Relaxed structures from a DFT study of gaseous Fe(OH)(Me-amd); name: (N,N'-dimethylacetamidinato)(hydroxo)iron

They can include metastable forms and fragments. An ion may have rearranged or come apart. Learned potentials proposed many of the starting structures.

The neutral form of Fe(OH)(Me-amd) (4 C, 1 Fe, 10 H, 2 N and 1 O atoms, quintet), relaxed in ωB97X-D3(BJ):
18
pbc="F F F"
Fe 1.968 0.486 0.595
O 3.603 1.018 1.164
H 4.44 0.577 1.012
C 0.597 -1.997 -1.193
N 0.724 -0.796 -0.402
C -0.333 -0.05 -0.078
C -1.73 -0.408 -0.513
N -0.017 1.013 0.651
C -0.992 1.971 1.122
H 1.591 -2.446 -1.33
H 0.184 -1.803 -2.201
H -0.043 -2.76 -0.712
H -1.994 -1.407 -0.134
H -1.776 -0.456 -1.612
H -2.475 0.313 -0.158
H -1.525 2.478 0.298
H -1.748 1.516 1.789
H -0.474 2.748 1.702

The cation of Fe(OH)(Me-amd) (4 C, 1 Fe, 10 H, 2 N and 1 O atoms, charge +1, sextet), relaxed in ωB97X-D3(BJ):
18
pbc="F F F"
Fe 0.848 -1.81 0.42
O 1.621 -3.369 0.521
H 1.871 -4.027 1.176
C -0.532 0.496 2.328
N -0.049 -0.182 1.139
C -0.163 0.351 -0.087
C -0.789 1.675 -0.374
N 0.365 -0.495 -0.988
C 0.407 -0.227 -2.414
H -0.003 1.453 2.47
H -0.358 -0.138 3.204
H -1.611 0.705 2.247
H -1.848 1.655 -0.071
H -0.293 2.458 0.221
H -0.728 1.94 -1.435
H 0.879 -1.076 -2.922
H -0.61 -0.092 -2.815
H 0.993 0.683 -2.622

The anion of Fe(OH)(Me-amd) (4 C, 1 Fe, 10 H, 2 N and 1 O atoms, charge -1, quartet), relaxed in ωB97X-D3(BJ):
18
pbc="F F F"
Fe 2.467 0.066 0.38
O 4.079 0.713 1.038
H 4.81 0.149 0.764
C 0.601 -1.808 -1.141
N 0.753 -0.628 -0.323
C -0.334 0.097 0.02
C -1.695 -0.374 -0.482
N -0.167 1.155 0.757
C -1.295 1.963 1.148
H 1.593 -2.251 -1.308
H 0.168 -1.603 -2.144
H -0.028 -2.596 -0.674
H -1.902 -1.397 -0.128
H -1.708 -0.408 -1.583
H -2.513 0.277 -0.149
H -1.847 2.416 0.295
H -2.047 1.424 1.766
H -0.934 2.804 1.764

The neutral form of Fe(Me-amd) (4 C, 1 Fe, 9 H and 2 N atoms, sextet), relaxed in ωB97X-D3(BJ):
16
pbc="F F F"
Fe -2.608 -0.396 -0.298
C -0.684 2.356 -0.313
N -1.047 0.961 -0.224
C -0.172 -0.016 -0.018
C 1.312 0.18 0.153
N -0.741 -1.217 0.024
C 0.017 -2.427 0.233
H -0.222 2.737 0.616
H -1.594 2.948 -0.489
H 0.008 2.565 -1.149
H 1.852 -0.373 -0.632
H 1.633 -0.233 1.121
H 1.601 1.236 0.104
H 0.541 -2.437 1.207
H -0.668 -3.287 0.222
H 0.773 -2.598 -0.556

The cation of Fe(Me-amd) (4 C, 1 Fe, 9 H and 2 N atoms, charge +1, quintet), relaxed in ωB97X-D3(BJ):
16
pbc="F F F"
Fe -2.43 -0.411 -0.256
C 0.087 -2.459 -0.438
N -0.698 -1.244 -0.275
C -0.167 -0.039 -0.017
C 1.294 0.235 0.144
N -1.098 0.926 0.085
C -0.765 2.315 0.357
H 0.79 -2.372 -1.281
H -0.592 -3.294 -0.647
H 0.65 -2.699 0.478
H 1.476 0.697 1.127
H 1.616 0.958 -0.621
H 1.9 -0.673 0.056
H -0.107 2.73 -0.423
H -1.688 2.908 0.376
H -0.268 2.423 1.334

The anion of Fe(Me-amd) (4 C, 1 Fe, 9 H and 2 N atoms, charge -1, quintet), relaxed in ωB97X-D3(BJ):
16
pbc="F F F"
Fe -2.731 -0.438 -0.411
C -0.449 -1.289 2.037
N -0.959 -0.693 0.833
C -0.198 -0.023 -0.014
C 1.293 0.203 0.171
N -0.847 0.444 -1.068
C -0.176 1.186 -2.098
H 0.327 -2.065 1.859
H -1.281 -1.788 2.56
H -0.017 -0.555 2.751
H 1.515 1.282 0.16
H 1.848 -0.25 -0.668
H 1.669 -0.224 1.11
H 0.629 0.613 -2.61
H -0.909 1.464 -2.872
H 0.286 2.132 -1.739
